Relaxed structures: amorphous Co71B22Ta7

A learned potential made each cell by melting and quenching, and DFT then relaxed it at 0 K.

A cell of the glass, with its volume free (22 B, 71 Co and 7 Ta atoms), relaxed in r2SCAN:
100
Lattice="10.0287 0 0 0 10.0287 0 0 0 10.0287" pbc="T T T"
B 2.28 9.479 0.024
B 3.836 5.026 0.141
Co 1.027 7.833 0.171
B 5.567 4.356 0.348
Co 8.494 7.499 0.348
Co 4.325 9.342 0.47
B 9.631 1.805 0.557
Co 5.343 1.541 0.724
Co 1.144 3.246 0.805
Co 9.906 5.715 0.811
Co 7.215 5.421 0.906
Co 3.339 7.129 0.869
Co 8.807 3.548 1.193
Co 6.198 7.706 1.172
Co 0.293 0.011 1.419
Co 2.817 1.044 1.365
Co 7.849 1.324 1.394
Co 3.965 3.296 1.436
Co 2.425 5.09 1.735
Co 4.936 5.701 1.809
B 9.866 8.012 1.777
Co 6.379 3.386 2.039
Co 2.227 8.817 2.046
Co 8.08 9.067 2.104
B 7.893 6.915 2.234
B 8.526 5.213 2.388
Co 5.88 9.948 2.399
B 4.609 1.693 2.743
Co 9.915 1.951 2.829
Co 4.501 8.159 2.766
B 1.509 0.578 2.933
Co 0.374 4.52 2.868
B 3.337 6.365 2.948
Co 1.064 6.811 2.86
B 8.338 0.772 3.316
Ta 2.329 2.779 3.272
Co 6.698 5.384 3.327
Co 4.356 4.305 3.532
Co 3.375 0.207 3.722
Co 6.703 1.825 3.724
Co 8.377 3.661 3.743
Co 6.728 7.748 3.78
Ta 9.962 9.057 3.905
Co 8.865 6.368 4.006
Co 2.66 7.833 4.161
B 5.282 0.558 4.264
Co 2.345 5.284 4.396
Co 4.822 6.443 4.448
Co 4.429 2.338 4.697
B 0.401 5.443 4.739
Co 7.465 9.701 4.763
Co 1.256 1.103 4.863
Co 0.444 3.484 4.979
B 7.07 6.119 5.105
Co 4.865 8.852 5.305
Ta 6.359 3.782 5.391
Ta 8.756 1.806 5.598
Co 0.65 7.151 5.68
Co 1.978 9.157 5.819
Co 2.449 3.026 5.93
Co 4.068 4.683 5.923
Co 8.159 7.64 5.97
Co 6.063 1.092 6.101
Co 3.57 0.73 6.228
Co 3.159 6.952 6.242
Ta 8.7 4.899 6.39
Co 9.731 9.407 6.35
B 6.613 8.919 6.465
Co 1.377 5.108 6.832
Ta 5.643 6.762 6.923
B 0.371 3.223 7.022
B 3.588 8.824 7.015
Co 1.277 1.35 7.132
Co 4.393 2.68 7.081
B 7.366 2.683 7.316
Co 7.782 0.207 7.501
Co 6.058 4.329 7.842
B 1.907 6.881 7.756
Co 5.256 9.455 7.825
B 9.848 0.402 8.01
Co 3.639 5.239 8.073
Ta 9.692 7.187 8.1
Co 1.5 9.086 8.137
Co 9.118 2.236 8.361
Co 2.066 3.282 8.366
Co 7.259 7.992 8.387
Co 5.998 1.586 8.472
Co 7.805 5.661 8.742
Co 3.508 7.721 8.662
Co 3.418 0.896 8.752
Co 9.849 4.388 8.843
Co 4.428 3.234 9.206
B 5.423 8.133 9.279
Co 1.816 5.628 9.438
Co 5.43 6.19 9.434
Co 1.122 1.145 9.499
Co 7.174 3.233 9.611
Co 9.009 9.696 9.604
B 2.8 2.404 10.006
Co 6.718 9.737 9.988

A cell of the glass, with its volume free (22 B, 71 Co and 7 Ta atoms), relaxed in r2SCAN:
100
Lattice="10.0184 0 0 0 10.0184 0 0 0 10.0184" pbc="T T T"
Co 4.025 9.045 0.043
Ta 9.828 0.513 0.072
Co 7.884 2.261 0.06
B 5.866 2.43 0.065
Co 0.347 3.192 0.136
B 3.135 1.031 0.219
Co 6.113 0.499 0.326
Co 4.062 2.848 0.613
Co 7.675 8.72 0.619
B 8.549 4.009 0.653
Co 6.189 4.361 0.698
Ta 8.073 6.271 0.83
Co 5.407 6.878 0.782
Co 0.118 7.919 0.795
Co 2.024 9.568 1.109
B 5.65 8.903 1.335
Co 2.19 4.146 1.376
Ta 2.699 6.979 1.434
Co 1.728 1.804 1.566
Co 4.279 0.75 1.925
Co 4.337 4.834 2.036
Co 5.981 2.375 2.137
Co 9.414 2.241 2.153
Co 0.054 4.775 2.207
B 8.684 8.125 2.285
Ta 7.618 0.398 2.392
Co 7.766 3.957 2.47
B 6.354 5.734 2.478
Co 0.062 9.687 2.549
Co 6.531 7.814 2.749
Co 4.117 8.692 2.696
Co 3.478 2.801 2.86
B 1.817 8.685 2.868
Co 0.47 7.213 3.186
Co 8.373 6.213 3.301
Co 2.168 5.37 3.354
Co 2.358 0.545 3.6
Co 4.514 6.364 3.663
Co 1.291 3.063 3.786
B 9.273 3.483 3.815
Co 5.813 4.157 3.758
Co 8.344 8.526 4.201
Co 9.758 1.287 4.27
Co 4.969 1.837 4.318
Co 6.245 9.798 4.337
Co 7.443 2.162 4.365
Co 2.737 7.78 4.392
B 5.163 8.165 4.41
Co 3.677 4.014 4.79
Co 0.244 5.17 4.829
Co 6.583 6.525 4.774
B 2.864 2.114 4.871
Co 7.87 4.516 4.857
B 9.329 6.985 4.991
Ta 0.659 9.111 5.058
Co 3.945 9.735 5.28
B 5.015 5.346 5.396
Co 2.474 5.864 5.637
Co 9.534 3.057 5.843
Co 8.215 0.121 5.938
Co 5.97 3.532 6.048
Co 4.436 7.248 6.114
Co 1.82 0.993 6.191
Co 1.787 3.599 6.232
B 8.839 8.185 6.325
Co 6.75 8.253 6.317
B 9.819 1.065 6.379
Ta 5.942 0.982 6.523
Co 0.68 7.002 6.508
Co 3.866 2.337 6.586
Co 8.424 6.166 6.585
B 7.909 4.155 6.807
Co 2.573 8.547 6.954
Co 3.991 4.793 7.147
Co 6.163 5.77 7.054
B 3.563 0.397 7.188
Co 7.901 2.273 7.416
Co 0.191 4.598 7.642
Co 0.068 9.375 7.628
Co 5 9.024 7.716
Co 0.399 1.959 7.977
Co 2.247 6.053 8.001
Co 5.502 3.501 8.406
Co 7.483 9.796 8.375
Co 9.611 6.797 8.585
Co 4.305 7.021 8.583
Co 7.093 7.28 8.615
Co 2.145 0.346 8.657
B 6.522 1.608 8.695
Ta 2.501 3.118 8.729
B 9.075 3.241 8.71
Co 7.674 4.751 8.692
Co 4.447 1.271 8.753
B 5.828 5.618 9.122
Co 1.704 8.075 9.107
B 8.937 8.523 9.176
B 9.483 4.929 9.53
B 5.929 8.625 9.528
Co 3.858 5.074 9.748
Co 1.214 5.647 9.958

A cell of the glass, with its volume free (22 B, 71 Co and 7 Ta atoms), relaxed in r2SCAN:
100
Lattice="10.0309 0 0 0 10.0309 0 0 0 10.0309" pbc="T T T"
B 4.178 6.937 0.179
Co 9.402 3.563 0.452
Co 6.225 3.129 0.73
Co 3.334 3.32 0.663
Co 2.407 5.788 0.718
Co 9.834 5.892 0.71
Co 9.937 0.951 0.803
B 6.526 1.156 0.883
Co 2.762 8.204 0.858
Co 4.967 5.186 1.003
Co 5.999 7.701 1.029
Ta 0.325 8.375 0.986
Co 7.569 5.179 1.082
Co 4.528 1.264 1.301
B 5.846 9.658 1.499
Co 7.923 9.732 1.475
Ta 2.16 0.72 1.935
Co 1.033 3.104 1.948
Co 8.243 7.37 1.967
B 0.924 5.177 2.204
Ta 8.377 2.205 2.33
Co 3.964 6.938 2.339
B 6.183 6.222 2.378
B 1.898 6.682 2.387
B 9.231 4.658 2.517
Co 2.851 4.622 2.719
Co 4.475 2.977 2.837
Co 4.353 9.281 2.874
Co 6.146 1.129 2.983
Co 6.497 4.045 3.017
B 4.781 5.22 3.018
Co 2.046 8.453 3.144
Co 6.701 8.572 3.303
Co 0.101 6.659 3.408
Ta 9.807 9.525 3.39
B 3.932 1.179 3.56
Co 7.761 5.917 3.63
Co 2.324 2.614 3.892
Co 0.673 4.387 4.141
Co 0.128 1.859 4.218
Co 5.383 6.722 4.242
Co 8.415 3.657 4.38
Co 2.757 6.274 4.365
Co 7.768 0.416 4.47
Co 2.306 0.36 4.793
Co 4.648 4.382 4.779
Co 8.585 8.028 5.036
Co 5.083 0.378 5.065
Co 6.295 2.524 5.071
Co 1.031 7.991 5.17
B 7.04 6.672 5.336
B 0.987 5.996 5.38
Ta 3.621 8.393 5.422
Co 3.813 2.256 5.61
Co 8.975 5.742 5.606
B 9.912 3.261 5.692
Co 2.574 4.279 5.702
Co 6.353 8.5 5.665
Co 6.777 4.767 5.841
Co 9.954 9.985 5.879
B 6.8 0.494 6.213
Co 8.575 1.788 6.291
Co 1.276 2.079 6.571
B 8.529 3.961 6.575
Ta 4.84 6.189 6.67
Co 2.271 6.594 6.84
B 5.477 1.598 6.856
Co 0.602 4.701 6.918
Co 4.92 3.735 7.14
Co 9.747 7.317 7.142
Co 1.511 8.948 7.207
Co 7.395 6.972 7.282
Co 8.134 9.355 7.449
Ta 3.286 0.611 7.474
Co 5.434 9.48 7.508
B 2.55 4.768 7.581
Co 7.072 3.081 7.691
B 6.9 1.014 7.874
Co 10.014 0.733 8.213
Co 9.542 3.025 8.193
Co 3.063 2.993 8.272
Co 3.404 7.986 8.361
Co 8.758 5.311 8.482
B 9.974 8.755 8.632
Co 5.656 7.439 8.784
Co 6.325 5.142 8.908
Co 3.825 5.434 8.863
Co 5.256 1.71 8.952
Co 1.142 7.025 8.986
Co 1.258 4.482 9.227
B 4.879 3.746 9.283
Co 1.829 9.781 9.432
Co 7.928 1.622 9.524
B 7.734 3.719 9.47
Co 8.288 7.587 9.461
Co 6.697 9.587 9.504
Co 1.351 2.159 9.551
B 8.853 9.689 9.621
B 3.276 1.295 9.769
Co 4.383 9.464 9.836

A cell of the glass, with its volume free (22 B, 71 Co and 7 Ta atoms), relaxed in r2SCAN:
100
Lattice="10.0314 0 0 0 10.0314 0 0 0 10.0314" pbc="T T T"
B 5.113 0.53 0.003
B 7.988 4.941 0.051
Co 4.166 5.103 0.15
Co 3.165 7.538 0.228
Co 7.087 6.898 0.329
Co 4.293 2.633 0.499
Co 0.313 5.315 0.597
Co 1.254 9.277 0.677
Co 6.322 4.089 0.931
Ta 8.948 2.903 0.961
Co 6.577 1.365 1.086
B 2.54 1.787 1.069
Co 5.407 8.8 1.116
Co 9.109 0.439 1.165
Co 9.15 7.939 1.246
B 1.231 7.255 1.256
B 7.412 9.441 1.742
Co 1.421 3.409 1.769
Co 2.502 5.702 1.778
Co 4.977 6.543 1.843
Co 8.241 5.538 1.852
Co 4.145 0.716 1.955
B 5.334 2.508 2.175
Co 3.046 8.627 2.234
Co 1.313 0.954 2.464
B 7.789 1.074 2.612
B 6.481 5.297 2.731
Co 6.959 7.595 2.678
Co 4.624 4.294 2.813
Co 7.211 3.09 2.914
Co 0.322 6.279 2.87
Co 0.737 8.661 2.955
Co 3.031 2.487 3.181
Co 9.587 4.096 3.167
Co 6.062 9.919 3.175
B 8.847 7.494 3.27
B 3.743 6.173 3.422
Co 8.531 9.454 3.531
Co 9.284 1.778 3.704
B 1.008 2.706 3.663
Co 4.621 8.113 3.875
Co 5.09 2.023 4.068
Co 8.03 5.801 4.144
B 0.273 0.16 4.163
Co 3.251 0.206 4.169
Ta 2.001 4.72 4.16
Co 2.211 7.291 4.159
Co 5.584 6.101 4.317
B 8.338 3.454 4.656
B 9.898 5.474 4.833
Co 6.464 3.966 4.917
Ta 7.191 1.255 5.058
Co 9.801 7.489 5.074
Co 4.19 3.995 5.208
Ta 7.252 8.09 5.213
Co 1.505 1.563 5.309
Co 1.479 9.218 5.362
Co 5.186 9.911 5.381
Co 0.064 3.503 5.487
B 3.385 8.474 5.465
Co 3.545 6.175 5.756
Co 9.333 0.235 5.959
Co 3.787 1.893 6.043
Co 5.742 5.624 6.541
Co 5.075 7.937 6.487
Co 2.006 3.802 6.602
Ta 8.202 5.169 6.602
Co 8.376 2.539 6.74
Co 0.697 5.706 6.754
B 5.576 0.98 6.938
Co 2.011 7.585 6.893
B 0.287 1.965 6.957
Co 6.074 3.045 7.034
Co 3.403 9.785 7.089
Co 9.183 8 7.245
Co 7.198 9.679 7.203
Ta 4.02 4.187 7.832
Ta 1.017 9.835 7.842
Co 2.19 1.968 7.941
Co 6.875 7.407 7.992
Co 4.112 6.702 8.177
Co 0.155 3.624 8.315
Co 4.456 1.643 8.373
B 2.816 8.396 8.547
Co 8.986 1.13 8.608
Co 6.681 1.388 8.727
Co 5.055 8.972 8.706
Co 7.791 3.491 8.806
Co 6.26 5.273 8.781
Co 2.009 5.673 8.759
Co 8.962 5.924 8.758
B 5.752 3.248 9.144
Co 0.692 7.56 9.178
B 8.582 7.796 9.222
B 9.512 9.322 9.538
Co 3.115 0.204 9.678
Co 2.164 3.6 9.698
Co 7.417 9.342 9.725
B 5.183 7.035 9.825
Co 0.912 1.535 9.989
